Relaxed crystal structures

MgTi3O6 (R-3), relaxed in r2SCAN+U:
{"group": "R-3", "cell": {"a": 5.225, "c": 13.781}, "sites": [["Mg", "3a", 0, 0, 0], ["Ti", "3b", 0, 0, 0.5], ["Ti", "6c", 0, 0, 0.3106], ["O", "18f", -0.003, 0.303, 0.4094]]}
